Relaxed structures from a DFT study of interstitial F at the Σ5 (310)[001] symmetric tilt grain boundary in fluorite CoSi2

They can include metastable forms and reference structures, such as a clean host or a free molecule. Learned potentials proposed many of the starting structures, and made any amorphous part.

A periodic cell (58 Co, 1 F and 116 Si atoms), relaxed in r2SCAN with the first 30 atoms held:
175
Lattice="10.6311 0 0 0 8.4046 0 0 0 24.8159" pbc="T T T"
Co 2.725 0.786 0.029
Si 3.656 7.072 0.006
Co 8.019 0.847 0.064
Si 0.061 6.964 0.959
Si 1.296 2.67 1.147
Si 9.299 2.707 1.142
Si 6.72 2.503 1.173
Si 3.938 2.69 1.153
Co 5.468 6.508 1.215
Co 7.831 4.404 1.833
Si 4.041 0.046 1.969
Si 6.635 0.032 1.978
Si 9.235 0.237 1.963
Si 1.421 0.259 1.953
Co 2.629 4.325 1.968
Co 8.079 4.057 22.852
Si 1.355 8.123 22.975
Si 9.35 8.109 22.986
Si 1.401 2.174 23.518
Si 9.254 2.189 23.509
Co 5.449 6.568 23.541
Si 6.733 2.352 23.583
Si 3.936 2.537 23.591
Co 0.077 6.292 23.7
Co 10.608 3.738 24.37
Si 6.377 4.64 24.621
Co 4.04 4.792 24.641
Si 8.87 5.306 24.746
Si 1.798 5.151 24.792
Si 7.248 7.15 24.793
Co 5.311 1.776 2.713
Co 10.603 1.854 2.799
Si 1.353 5.993 2.808
Si 9.25 6.005 2.767
Si 3.967 5.973 2.864
Si 6.676 6.008 2.999
Si 6.6 3.491 3.636
Si 9.23 3.536 3.6
Co 2.646 7.718 3.624
Si 1.329 3.513 3.651
Si 3.976 3.472 3.66
Co 7.995 7.729 3.666
Co 10.587 5.197 4.426
Si 1.302 0.985 4.486
Si 3.98 0.987 4.475
Si 6.612 0.978 4.492
Si 9.296 1.01 4.497
Co 5.29 5.154 4.545
Co 2.645 2.647 5.326
Co 7.933 2.678 5.29
Si 1.3 6.869 5.304
Si 3.96 6.862 5.328
Si 9.29 6.871 5.338
Si 6.621 6.879 5.356
Si 1.307 4.361 6.115
Si 9.271 4.359 6.129
Co 5.277 0.15 6.175
Co 10.608 0.142 6.166
Si 3.943 4.33 6.184
Si 6.628 4.342 6.199
Si 1.303 1.826 7.001
Si 3.939 1.815 7.043
Si 6.599 1.845 7.002
Si 9.268 1.841 6.977
Co 2.618 6.031 7.001
Co 7.957 6.041 7.014
Co 10.626 3.533 7.793
Si 1.295 7.708 7.823
Si 3.949 7.705 7.846
Si 9.258 7.742 7.841
Co 5.279 3.527 7.883
Si 6.589 7.692 7.864
Si 9.318 5.229 8.649
Co 2.569 0.95 8.743
Co 7.912 0.997 8.675
Si 1.277 5.227 8.665
Si 3.904 5.174 8.677
Si 6.672 5.165 8.677
Si 9.291 2.657 9.405
Si 1.268 2.693 9.509
Si 3.866 2.714 9.453
Si 6.616 2.721 9.588
Co 5.267 6.793 9.575
Co 10.607 7 9.563
Si 3.943 0.112 10.333
Si 6.543 0.136 10.305
Co 8.124 4.312 10.347
Si 9.227 0.27 10.378
Co 2.548 4.37 10.424
Si 1.242 0.29 10.572
Co 5.129 1.891 11.112
Si 6.615 5.833 11.14
Si 1.377 6.24 11.117
Si 9.139 6.174 11.061
Si 3.882 6.089 11.158
Co 10.522 2.096 11.285
Co 0.016 4.67 11.936
Co 7.684 7.629 12.132
Co 6.569 3.667 12.239
Si 4.263 3.825 12.206
Si 1.792 3.183 12.299
Si 3.362 1.288 12.386
Si 6.895 1.384 12.378
Si 8.803 3.209 12.367
Co 2.61 7.58 12.493
F 9.386 8.171 13.021
Si 0.178 1.675 13.453
Si 6.764 5.754 13.544
Co 5.12 1.972 13.615
Si 9.465 5.49 13.644
Si 1.379 5.693 13.56
Si 3.951 5.949 13.57
Co 2.898 4.043 14.243
Si 6.6 8.384 14.323
Co 7.984 4.032 14.386
Si 1.42 8.189 14.409
Si 4.024 8.403 14.39
Si 9.531 8.252 14.69
Co 5.363 6.654 15.123
Si 9.312 2.41 15.234
Si 6.649 2.416 15.295
Si 1.482 2.488 15.277
Co 0.059 6.494 15.254
Si 3.986 2.413 15.443
Co 8.007 0.66 16.001
Co 2.664 0.686 16.104
Si 1.456 4.866 16.06
Si 4.073 4.945 16.076
Si 6.662 4.931 16.08
Si 9.294 4.862 16.115
Co 0.055 3.204 16.885
Si 1.373 7.399 16.947
Si 4.045 7.431 16.918
Si 6.66 7.42 16.915
Co 5.354 3.255 16.993
Si 9.326 7.361 16.985
Si 6.682 1.53 17.746
Si 9.328 1.531 17.743
Co 2.73 5.739 17.748
Si 1.347 1.516 17.785
Si 4.022 1.532 17.804
Co 7.97 5.739 17.774
Si 9.322 4.032 18.565
Si 1.372 4.055 18.578
Si 4.011 4.063 18.649
Si 6.671 4.076 18.646
Co 0.023 8.246 18.601
Co 5.355 8.259 18.615
Co 2.675 2.362 19.449
Co 7.996 2.367 19.434
Si 1.374 6.566 19.439
Si 4.016 6.586 19.485
Si 6.672 6.582 19.485
Si 9.318 6.571 19.454
Si 9.317 0.687 20.24
Co 0.005 4.87 20.233
Si 1.371 0.662 20.271
Si 4.027 0.705 20.309
Si 6.655 0.714 20.296
Co 5.326 4.89 20.352
Si 1.287 3.15 21.075
Si 3.935 3.244 21.124
Si 6.707 3.235 21.122
Si 9.341 3.17 21.095
Co 2.688 7.436 21.185
Co 8.034 7.463 21.17
Si 1.333 5.748 21.864
Si 6.743 5.708 21.912
Si 9.339 5.72 21.925
Co 0.002 1.367 21.968
Co 5.322 1.624 22.041
Si 3.963 5.654 22.068
Co 2.458 4.037 22.783
Si 4.034 8.32 22.792
Si 6.661 8.319 22.759

A periodic cell (58 Co and 116 Si atoms), relaxed in r2SCAN with the first 30 atoms held:
174
Lattice="10.6311 0 0 0 8.4046 0 0 0 24.8159" pbc="T T T"
Co 2.725 0.786 0.029
Si 3.656 7.072 0.006
Co 8.019 0.847 0.064
Si 0.061 6.964 0.959
Si 1.296 2.67 1.147
Si 9.299 2.707 1.142
Si 6.72 2.503 1.173
Si 3.938 2.69 1.153
Co 5.468 6.508 1.215
Co 7.831 4.404 1.833
Si 4.041 0.046 1.969
Si 6.635 0.032 1.978
Si 9.235 0.237 1.963
Si 1.421 0.259 1.953
Co 2.629 4.325 1.968
Co 8.079 4.057 22.852
Si 1.355 8.123 22.975
Si 9.35 8.109 22.986
Si 1.401 2.174 23.518
Si 9.254 2.189 23.509
Co 5.449 6.568 23.541
Si 6.733 2.352 23.583
Si 3.936 2.537 23.591
Co 0.077 6.292 23.7
Co 10.608 3.738 24.37
Si 6.377 4.64 24.621
Co 4.04 4.792 24.641
Si 8.87 5.306 24.746
Si 1.798 5.151 24.792
Si 7.248 7.15 24.793
Co 5.316 1.776 2.716
Co 10.607 1.856 2.801
Si 1.361 5.999 2.809
Si 9.26 6.003 2.771
Si 3.974 5.97 2.87
Si 6.685 6.013 2.999
Si 6.614 3.487 3.645
Si 9.24 3.538 3.607
Co 2.659 7.72 3.629
Si 1.34 3.514 3.656
Si 3.991 3.477 3.66
Co 8.004 7.729 3.667
Co 10.602 5.201 4.433
Si 1.323 0.995 4.483
Si 4.001 0.985 4.487
Si 6.629 0.983 4.496
Si 9.306 1.01 4.499
Co 5.309 5.154 4.548
Co 2.673 2.655 5.33
Co 7.948 2.677 5.309
Si 1.327 6.869 5.315
Si 3.989 6.871 5.332
Si 9.305 6.879 5.341
Si 6.64 6.878 5.364
Si 1.342 4.376 6.117
Si 9.283 4.369 6.133
Co 0 0.151 6.157
Co 5.314 0.154 6.189
Si 3.978 4.329 6.201
Si 6.647 4.349 6.215
Si 1.335 1.825 6.997
Si 3.985 1.83 7.047
Si 6.636 1.844 7.041
Si 9.284 1.838 6.996
Co 2.668 6.036 7.016
Co 7.972 6.05 7.029
Co 0.018 3.543 7.775
Si 1.339 7.721 7.809
Si 9.285 7.75 7.825
Co 5.317 3.538 7.911
Si 4.009 7.695 7.87
Si 6.619 7.704 7.892
Co 2.632 0.948 8.728
Co 7.947 0.989 8.744
Si 1.312 5.232 8.661
Si 3.943 5.181 8.719
Si 6.704 5.178 8.713
Si 9.355 5.245 8.651
Si 1.327 2.688 9.447
Si 9.305 2.698 9.392
Si 3.923 2.707 9.489
Co 0.019 7.02 9.527
Si 6.651 2.755 9.638
Co 5.324 6.808 9.658
Si 3.981 0.115 10.338
Si 6.614 0.137 10.376
Si 9.332 0.255 10.393
Co 2.547 4.344 10.445
Co 8.172 4.363 10.383
Si 1.307 0.288 10.528
Si 1.357 6.192 11.108
Si 9.273 6.206 11.103
Co 5.18 1.854 11.157
Co 10.578 2.137 11.193
Si 6.729 5.918 11.193
Si 3.879 6.064 11.185
Co 0.014 4.63 12.012
Co 6.552 3.677 12.246
Si 4.192 3.756 12.221
Si 3.357 1.239 12.396
Si 6.98 1.389 12.444
Si 1.736 3.067 12.362
Si 8.791 3.297 12.416
Co 2.551 7.559 12.506
Co 8.056 7.695 12.46
Si 9.611 1.061 12.776
Co 5.157 1.861 13.639
Si 1.315 5.717 13.57
Si 6.686 5.737 13.573
Si 9.339 5.727 13.585
Si 3.872 5.894 13.591
Co 2.749 3.991 14.264
Co 7.979 4.109 14.406
Si 1.336 8.244 14.373
Si 3.971 8.356 14.396
Si 6.559 8.358 14.398
Si 9.191 8.087 14.544
Co 5.298 6.619 15.124
Si 1.389 2.358 15.188
Si 9.191 2.363 15.196
Co 0.02 6.578 15.242
Si 6.624 2.444 15.308
Si 3.952 2.402 15.425
Si 1.379 4.87 16.031
Co 2.635 0.665 16.096
Co 7.933 0.67 16.082
Si 4.001 4.914 16.063
Si 6.622 4.932 16.098
Si 9.275 4.906 16.088
Co 0.001 3.169 16.764
Si 1.332 7.394 16.932
Si 3.996 7.413 16.921
Si 6.6 7.407 16.922
Co 5.306 3.261 16.995
Si 9.293 7.402 16.974
Si 9.288 1.528 17.742
Co 2.671 5.722 17.738
Si 1.318 1.527 17.753
Si 3.981 1.526 17.787
Si 6.626 1.542 17.773
Co 7.947 5.746 17.773
Si 1.314 4.029 18.525
Si 9.301 4.023 18.519
Si 6.639 4.081 18.644
Co 0.002 8.257 18.599
Co 5.304 8.25 18.621
Si 3.976 4.072 18.657
Co 2.638 2.365 19.433
Co 7.972 2.377 19.439
Si 1.343 6.568 19.432
Si 9.297 6.575 19.44
Si 3.976 6.569 19.475
Si 6.647 6.587 19.487
Si 9.297 0.696 20.241
Co 10.61 4.856 20.197
Si 1.352 0.661 20.263
Si 3.996 0.713 20.311
Si 6.632 0.71 20.29
Co 5.305 4.894 20.361
Si 1.272 3.158 21.071
Si 3.912 3.238 21.114
Si 6.691 3.241 21.126
Si 9.326 3.171 21.09
Co 2.667 7.431 21.182
Co 8.026 7.465 21.169
Si 1.306 5.732 21.845
Si 6.741 5.708 21.909
Si 9.338 5.719 21.914
Co 10.629 1.369 21.965
Co 5.312 1.625 22.039
Si 3.943 5.655 22.075
Co 2.448 4.038 22.782
Si 4.025 8.317 22.787
Si 6.655 8.321 22.757

A slab (58 Co, 1 F and 116 Si atoms, net moment 0.9 μB), relaxed in r2SCAN with the first 30 atoms held:
175
Lattice="10.6311 0 0 0 8.4046 0 0 0 37.41" pbc="T T F"
Co 8.067 4.074 16.045
Si 1.344 8.139 16.164
Si 9.346 8.125 16.172
Si 1.404 2.187 16.713
Si 9.239 2.201 16.705
Co 5.44 6.574 16.734
Si 6.723 2.365 16.77
Si 3.931 2.54 16.78
Co 0.066 6.302 16.896
Co 10.599 3.744 17.556
Si 6.369 4.648 17.812
Co 4.032 4.795 17.834
Si 8.862 5.316 17.937
Co 2.718 0.79 18.036
Si 1.79 5.16 17.973
Si 3.649 7.077 18.015
Si 7.239 7.159 17.986
Co 8.003 0.861 18.071
Si 0.05 6.97 18.975
Si 9.291 2.719 19.149
Si 6.713 2.516 19.182
Si 1.285 2.681 19.154
Si 3.923 2.696 19.159
Co 5.461 6.512 19.225
Co 7.825 4.416 19.842
Si 6.624 0.042 19.986
Si 4.031 0.055 19.976
Si 9.226 0.244 19.969
Si 1.411 0.268 19.961
Co 2.617 4.339 19.97
F 1.324 0.309 6.016
Si 7.992 1.647 6.624
Si 1.167 5.511 6.819
Si 9.219 5.614 6.787
Co 5.632 1.503 6.872
Si 3.609 6.019 6.97
Si 1.627 7.992 7.432
Si 9.089 8.059 7.455
Co 8.034 3.853 7.561
Co 2.644 4.069 7.586
Si 4.137 8.35 7.619
Si 6.654 8.108 7.655
Si 4.05 2.431 8.344
Co 10.621 6.688 8.322
Co 5.279 6.539 8.402
Si 1.335 2.439 8.458
Si 9.445 2.434 8.503
Si 6.587 2.438 8.61
Co 2.634 0.703 9.133
Co 8.025 0.744 9.2
Si 6.673 4.907 9.202
Si 9.284 4.929 9.239
Si 1.341 4.938 9.279
Si 3.972 4.869 9.275
Si 1.329 7.448 10.071
Si 3.998 7.442 10.079
Si 6.642 7.438 10.091
Si 9.321 7.451 10.091
Co 5.283 3.239 10.181
Co 0.029 3.3 10.155
Si 3.958 1.536 10.893
Si 1.354 1.555 10.897
Si 9.317 1.574 10.94
Co 2.67 5.792 10.941
Co 7.969 5.777 10.921
Si 6.665 1.541 10.957
Si 1.378 4.09 11.804
Si 3.979 4.107 11.827
Si 6.638 4.106 11.789
Si 9.264 4.079 11.777
Co 0.023 8.279 11.754
Co 5.316 8.278 11.763
Co 2.668 2.372 12.601
Co 7.967 2.393 12.623
Si 1.345 6.608 12.636
Si 6.657 6.608 12.645
Si 9.306 6.609 12.608
Si 3.987 6.607 12.671
Si 1.355 0.69 13.441
Si 9.31 0.712 13.412
Co 10.618 4.899 13.421
Si 4.013 0.725 13.476
Si 6.626 0.729 13.472
Co 5.315 4.922 13.523
Si 1.28 3.166 14.25
Si 9.323 3.195 14.282
Si 3.931 3.255 14.293
Si 6.684 3.262 14.305
Co 8.021 7.488 14.335
Co 2.67 7.464 14.373
Si 6.735 5.731 15.09
Si 9.32 5.747 15.107
Si 1.325 5.767 15.058
Co 10.623 1.392 15.153
Co 5.311 1.635 15.225
Si 3.951 5.677 15.244
Si 6.652 8.326 15.943
Co 2.459 4.046 15.959
Si 4.023 8.333 15.982
Co 5.304 1.787 20.725
Co 10.595 1.866 20.807
Si 1.343 6.004 20.831
Si 9.252 6.011 20.798
Si 3.96 5.981 20.881
Si 6.673 6.018 21.014
Si 9.229 3.546 21.624
Co 2.646 7.728 21.644
Si 1.321 3.53 21.663
Si 3.979 3.489 21.664
Si 6.601 3.497 21.659
Co 7.99 7.737 21.681
Si 1.31 1.005 22.491
Si 3.985 0.997 22.503
Si 6.614 0.993 22.511
Si 9.291 1.024 22.507
Co 10.588 5.203 22.468
Co 5.291 5.163 22.565
Co 2.651 2.677 23.327
Co 7.937 2.69 23.322
Si 1.319 6.87 23.339
Si 3.961 6.874 23.354
Si 6.624 6.886 23.379
Si 9.28 6.878 23.367
Co 5.294 0.155 24.202
Co 10.617 0.16 24.159
Si 3.96 4.335 24.22
Si 6.621 4.341 24.231
Si 1.303 4.363 24.171
Si 9.282 4.357 24.179
Si 1.31 1.843 24.989
Si 9.273 1.843 25.01
Si 3.982 1.857 25.026
Si 6.615 1.854 25.036
Co 7.934 6.031 25.048
Co 2.648 6.024 25.054
Si 1.357 7.763 25.808
Si 9.239 7.757 25.816
Co 5.295 3.548 25.936
Co 10.622 3.508 25.879
Si 3.974 7.72 25.892
Si 6.587 7.699 25.916
Co 2.644 1.032 26.689
Co 7.926 0.999 26.707
Si 1.308 5.205 26.722
Si 9.295 5.204 26.677
Si 3.903 5.183 26.776
Si 6.67 5.194 26.771
Co 10.626 6.972 27.404
Si 9.303 2.639 27.535
Si 1.286 2.66 27.563
Si 3.955 2.695 27.563
Si 6.65 2.716 27.611
Co 5.243 6.834 27.667
Si 1.266 0.211 28.345
Si 6.637 0.119 28.397
Si 3.932 0.202 28.385
Si 9.239 0.172 28.419
Co 8.12 4.362 28.449
Co 2.523 4.35 28.565
Si 9.393 6.152 29.029
Si 1.23 6.143 29.167
Co 5.305 1.801 29.27
Co 10.579 1.845 29.299
Si 6.543 5.894 29.252
Si 3.791 6.162 29.254
Si 4.199 3.628 29.943
Co 10.581 4.326 30.048
Co 2.517 7.828 30.049
Si 8.759 2.901 30.141
Co 7.922 7.539 30.075
Si 1.772 2.871 30.151
Co 6.561 3.64 30.224
Si 6.991 1.157 30.643
Si 3.638 1.241 30.692
Si 8.256 5.232 30.915

A slab (58 Co and 116 Si atoms, net moment 0.9 μB), relaxed in r2SCAN with the first 30 atoms held:
174
Lattice="10.6311 0 0 0 8.4046 0 0 0 37.41" pbc="T T F"
Co 8.067 4.074 16.045
Si 1.344 8.139 16.164
Si 9.346 8.125 16.172
Si 1.404 2.187 16.713
Si 9.239 2.201 16.705
Co 5.44 6.574 16.734
Si 6.723 2.365 16.77
Si 3.931 2.54 16.78
Co 0.066 6.302 16.896
Co 10.599 3.744 17.556
Si 6.369 4.648 17.812
Co 4.032 4.795 17.834
Si 8.862 5.316 17.937
Co 2.718 0.79 18.036
Si 1.79 5.16 17.973
Si 3.649 7.077 18.015
Si 7.239 7.159 17.986
Co 8.003 0.861 18.071
Si 0.05 6.97 18.975
Si 9.291 2.719 19.149
Si 6.713 2.516 19.182
Si 1.285 2.681 19.154
Si 3.923 2.696 19.159
Co 5.461 6.512 19.225
Co 7.825 4.416 19.842
Si 6.624 0.042 19.986
Si 4.031 0.055 19.976
Si 9.226 0.244 19.969
Si 1.411 0.268 19.961
Co 2.617 4.339 19.97
Si 7.921 1.641 6.597
Si 1.054 5.405 6.805
Si 9.161 5.636 6.75
Co 5.527 1.494 6.872
Si 3.866 5.733 6.937
Si 9.028 8.046 7.41
Co 8.007 3.843 7.527
Co 2.579 4.055 7.546
Si 3.951 8.316 7.572
Si 6.564 8.14 7.665
Si 1.451 8.326 7.653
Si 1.329 2.309 8.329
Co 10.626 6.701 8.266
Si 3.981 2.395 8.379
Co 5.253 6.548 8.395
Si 9.366 2.429 8.51
Si 6.545 2.429 8.583
Co 7.999 0.729 9.171
Si 6.658 4.917 9.166
Si 9.281 4.932 9.195
Si 1.331 4.948 9.261
Si 3.94 4.859 9.27
Co 2.711 0.714 9.375
Co 0.028 3.266 10.071
Si 1.318 7.435 10.053
Si 4.019 7.42 10.106
Si 6.634 7.434 10.092
Si 9.313 7.453 10.072
Co 5.284 3.266 10.165
Si 6.656 1.544 10.943
Si 1.331 1.58 10.942
Si 9.303 1.555 10.921
Co 2.65 5.779 10.935
Co 7.976 5.765 10.894
Si 4.017 1.572 10.987
Si 9.291 4.067 11.736
Co 0.005 8.273 11.745
Si 1.347 4.07 11.776
Si 3.967 4.104 11.828
Si 6.645 4.102 11.778
Co 5.339 8.267 11.793
Co 2.658 2.388 12.634
Co 7.974 2.392 12.606
Si 1.338 6.606 12.635
Si 6.671 6.591 12.641
Si 9.3 6.599 12.597
Si 3.983 6.6 12.664
Si 1.343 0.685 13.438
Si 9.313 0.709 13.414
Co 10.609 4.894 13.409
Si 4.01 0.723 13.485
Si 6.639 0.733 13.482
Co 5.317 4.913 13.512
Si 1.267 3.174 14.262
Si 9.319 3.193 14.274
Si 3.935 3.26 14.305
Si 6.69 3.257 14.298
Co 8.025 7.483 14.333
Co 2.666 7.459 14.374
Si 6.731 5.727 15.084
Si 9.321 5.743 15.102
Si 1.317 5.761 15.051
Co 10.621 1.392 15.155
Co 5.313 1.634 15.226
Si 3.956 5.679 15.24
Si 6.654 8.324 15.942
Co 2.46 4.051 15.962
Si 4.022 8.33 15.981
Co 5.304 1.787 20.725
Co 10.595 1.866 20.807
Si 1.343 6.004 20.831
Si 9.252 6.011 20.798
Si 3.96 5.981 20.88
Si 6.673 6.018 21.014
Si 9.229 3.546 21.624
Co 2.646 7.728 21.643
Si 1.321 3.53 21.663
Si 3.978 3.489 21.664
Si 6.601 3.497 21.658
Co 7.99 7.737 21.681
Si 1.309 1.005 22.491
Si 3.985 0.997 22.503
Si 6.614 0.993 22.51
Si 9.291 1.024 22.507
Co 10.588 5.203 22.468
Co 5.29 5.163 22.565
Co 2.65 2.677 23.327
Co 7.937 2.69 23.322
Si 1.319 6.87 23.339
Si 3.961 6.873 23.354
Si 6.623 6.886 23.379
Si 9.28 6.878 23.367
Co 5.293 0.154 24.202
Co 10.616 0.159 24.159
Si 3.959 4.335 24.22
Si 6.621 4.341 24.232
Si 1.303 4.363 24.171
Si 9.281 4.357 24.179
Si 1.31 1.843 24.989
Si 9.273 1.843 25.01
Si 3.982 1.857 25.026
Si 6.615 1.854 25.036
Co 7.934 6.031 25.047
Co 2.648 6.024 25.054
Si 1.357 7.762 25.807
Si 9.239 7.757 25.817
Co 5.295 3.547 25.936
Co 10.622 3.508 25.878
Si 3.973 7.719 25.892
Si 6.587 7.698 25.916
Co 2.644 1.032 26.689
Co 7.925 0.999 26.707
Si 1.308 5.205 26.722
Si 9.295 5.205 26.677
Si 3.902 5.182 26.776
Si 6.67 5.193 26.77
Co 10.626 6.972 27.404
Si 9.303 2.638 27.534
Si 1.286 2.66 27.562
Si 3.955 2.694 27.563
Si 6.65 2.716 27.612
Co 5.243 6.833 27.666
Si 1.266 0.211 28.345
Si 6.637 0.118 28.397
Si 3.932 0.201 28.385
Si 9.239 0.172 28.419
Co 8.121 4.363 28.448
Co 2.523 4.349 28.565
Si 9.394 6.152 29.03
Si 1.229 6.143 29.167
Co 5.304 1.801 29.27
Co 10.578 1.846 29.299
Si 6.543 5.894 29.251
Si 3.791 6.161 29.254
Si 4.199 3.628 29.943
Co 10.582 4.327 30.049
Co 2.517 7.827 30.049
Si 8.759 2.903 30.14
Co 7.922 7.539 30.075
Si 1.772 2.871 30.151
Co 6.561 3.638 30.223
Si 6.991 1.158 30.643
Si 3.636 1.241 30.692
Si 8.253 5.232 30.915

A slab (58 Co, 1 F and 116 Si atoms, net moment 1.3 μB), relaxed in r2SCAN with the first 30 atoms held:
175
Lattice="10.6311 0 0 0 8.4046 0 0 0 37.41" pbc="T T F"
Co 8.067 4.074 16.045
Si 1.344 8.139 16.164
Si 9.346 8.125 16.172
Si 1.404 2.187 16.713
Si 9.239 2.201 16.705
Co 5.44 6.574 16.734
Si 6.723 2.365 16.77
Si 3.931 2.54 16.78
Co 0.066 6.302 16.896
Co 10.599 3.744 17.556
Si 6.369 4.648 17.812
Co 4.032 4.795 17.834
Si 8.862 5.316 17.937
Co 2.718 0.79 18.036
Si 1.79 5.16 17.973
Si 3.649 7.077 18.015
Si 7.239 7.159 17.986
Co 8.003 0.861 18.071
Si 0.05 6.97 18.975
Si 9.291 2.719 19.149
Si 6.713 2.516 19.182
Si 1.285 2.681 19.154
Si 3.923 2.696 19.159
Co 5.461 6.512 19.225
Co 7.825 4.416 19.842
Si 6.624 0.042 19.986
Si 4.031 0.055 19.976
Si 9.226 0.244 19.969
Si 1.411 0.268 19.961
Co 2.617 4.339 19.97
F 4.314 5.808 5.238
Si 10.628 1.455 6.502
Co 5.29 1.537 6.809
Si 3.917 5.748 6.79
Si 9.383 5.749 6.821
Si 1.237 5.717 6.855
Co 2.642 4.117 7.572
Co 7.977 4.107 7.564
Si 1.393 8.199 7.587
Si 9.233 8.183 7.568
Si 3.982 8.303 7.609
Si 6.603 8.333 7.659
Co 5.29 6.592 8.324
Si 1.307 2.399 8.413
Si 6.64 2.425 8.4
Si 9.283 2.432 8.393
Si 3.98 2.454 8.388
Co 0.008 6.638 8.534
Si 6.637 4.935 9.203
Si 9.269 4.929 9.248
Co 2.666 0.721 9.252
Co 7.983 0.72 9.258
Si 1.34 4.92 9.272
Si 3.994 4.891 9.259
Co 5.315 3.243 10.113
Co 10.615 3.251 10.076
Si 4.012 7.43 10.068
Si 6.63 7.426 10.07
Si 1.353 7.464 10.142
Si 9.293 7.463 10.145
Si 1.319 1.563 10.925
Si 3.992 1.556 10.923
Si 6.645 1.565 10.929
Si 9.31 1.56 10.937
Co 2.692 5.768 10.941
Co 7.941 5.766 10.938
Si 9.277 4.07 11.75
Si 1.344 4.068 11.759
Si 3.992 4.076 11.795
Si 6.63 4.088 11.777
Co 0.014 8.287 11.814
Co 5.319 8.27 11.769
Co 2.664 2.379 12.606
Co 7.962 2.4 12.617
Si 1.349 6.596 12.634
Si 9.293 6.603 12.62
Si 3.991 6.598 12.671
Si 6.652 6.605 12.658
Si 9.289 0.721 13.431
Co 10.614 4.897 13.411
Si 1.365 0.693 13.459
Si 4.012 0.727 13.474
Si 6.627 0.728 13.464
Co 5.311 4.905 13.509
Si 1.277 3.176 14.247
Si 9.322 3.197 14.278
Si 3.927 3.254 14.291
Si 6.684 3.258 14.304
Co 8.012 7.485 14.349
Co 2.676 7.458 14.371
Si 6.722 5.722 15.086
Si 9.32 5.747 15.105
Si 1.322 5.762 15.053
Co 10.623 1.398 15.157
Co 5.311 1.635 15.222
Si 3.958 5.671 15.24
Si 6.65 8.33 15.947
Co 2.459 4.046 15.959
Si 4.024 8.331 15.982
Co 5.304 1.787 20.725
Co 10.595 1.866 20.807
Si 1.343 6.004 20.832
Si 9.252 6.011 20.798
Si 3.96 5.982 20.881
Si 6.673 6.018 21.014
Si 9.229 3.546 21.624
Co 2.646 7.728 21.644
Si 1.321 3.53 21.664
Si 3.979 3.489 21.665
Si 6.601 3.497 21.659
Co 7.99 7.737 21.681
Si 1.31 1.005 22.491
Si 3.985 0.997 22.504
Si 6.614 0.993 22.511
Si 9.291 1.024 22.507
Co 10.588 5.203 22.469
Co 5.29 5.163 22.565
Co 2.651 2.677 23.328
Co 7.937 2.69 23.322
Si 1.319 6.87 23.339
Si 3.961 6.874 23.354
Si 6.623 6.886 23.379
Si 9.28 6.878 23.367
Co 5.294 0.155 24.202
Co 10.617 0.16 24.159
Si 3.959 4.335 24.22
Si 6.621 4.341 24.231
Si 1.303 4.363 24.171
Si 9.281 4.356 24.18
Si 1.31 1.843 24.989
Si 9.273 1.843 25.01
Si 3.982 1.857 25.026
Si 6.615 1.854 25.036
Co 7.934 6.031 25.048
Co 2.648 6.024 25.054
Si 1.357 7.763 25.808
Si 9.239 7.757 25.817
Co 5.295 3.548 25.936
Co 10.622 3.508 25.879
Si 3.974 7.72 25.892
Si 6.587 7.699 25.916
Co 2.644 1.032 26.689
Co 7.926 0.999 26.707
Si 1.308 5.205 26.722
Si 9.295 5.204 26.677
Si 3.903 5.183 26.776
Si 6.67 5.194 26.771
Co 10.626 6.971 27.404
Si 9.303 2.638 27.535
Si 1.286 2.66 27.563
Si 3.955 2.695 27.563
Si 6.65 2.716 27.611
Co 5.243 6.834 27.667
Si 1.266 0.21 28.345
Si 6.637 0.119 28.397
Si 3.932 0.202 28.386
Si 9.239 0.172 28.419
Co 8.12 4.363 28.449
Co 2.524 4.35 28.565
Si 9.394 6.152 29.03
Si 1.229 6.143 29.167
Co 5.305 1.802 29.27
Co 10.579 1.845 29.299
Si 6.543 5.894 29.252
Si 3.79 6.162 29.254
Si 4.199 3.628 29.944
Co 10.582 4.327 30.049
Co 2.517 7.828 30.049
Si 8.76 2.902 30.141
Co 7.923 7.54 30.075
Si 1.772 2.871 30.151
Co 6.561 3.64 30.224
Si 6.991 1.158 30.643
Si 3.637 1.241 30.692
Si 8.255 5.232 30.915
